K2CaH2Br2 (P4/mmm)

The formula and the starting structure were drawn at random, so another structure may well be more stable.

Method
Structure relaxed by PBE+D3(BJ) in the program ABINIT. Also run on that structure: the hybrid HSE06@PBE (GPAW). Relaxed separately: the machine-learned potential SevenNet-0+D3(BJ).

Computing times, on virtual CPUs of a shared server
Method | k-points | One run
PBE+D3(BJ) (ABINIT) | 6×6×3 | 2.4 min on 6 CPUs
MS2 (VASP) | 6×6×3 | not given
HSE06@PBE (GPAW) | 3×3×2 | not given
SevenNet-0+D3(BJ) | n/a | under 1 s on 1 CPU
One run is the wall time to compute the 7-atom cell from scratch, at fixed geometry with those k-points, plus any analysis of its bands, orbitals and charges, which differs between methods.

A machine-learned potential finds that this structure, once disturbed, distorts and gains at least 43 meV per atom. The HSE06@PBE k-mesh misses a band edge, which was reached by a step of 0.64 eV along the PBE+D3(BJ) bands. The formation energy's elemental references include the Br2 molecule.

Structure
data_K2CaH2Br2
_symmetry_space_group_name_H-M 'P4/mmm'
_symmetry_Int_Tables_number 123
_cell_length_a 4.506
_cell_length_b 4.506
_cell_length_c 9.67
_cell_angle_alpha 90
_cell_angle_beta 90
_cell_angle_gamma 90
loop_
_atom_site_label
_atom_site_fract_x
_atom_site_fract_y
_atom_site_fract_z
H1 0 0.5 0.5
K1 0.5 0.5 0.2723
Ca1 0 0 0.5
Br1 0 0 0.2024

Properties
Property | Method and value
Band gap (eV) | PBE+D3(BJ) gives 3.52, HSE06@PBE gives 4.83
Formation energy (eV/atom) | PBE+D3(BJ) gives −1.258, SevenNet-0+D3(BJ) gives −1.293
Volume per atom (Å³) | PBE+D3(BJ) gives 28.06, SevenNet-0+D3(BJ) gives 27.85
Highest TO phonon at Γ (cm⁻¹) | SevenNet-0+D3(BJ) gives 1227

In PBE+D3(BJ) the gap is nearly direct; the valence edge is mainly H s and Br p; the conduction edge is mainly Ca d.

Stability
At 0 K, PBE+D3(BJ) in the program GPAW finds no imaginary vibration at the zone centre, though SevenNet-0+D3(BJ) finds almost no stiffness against one strain.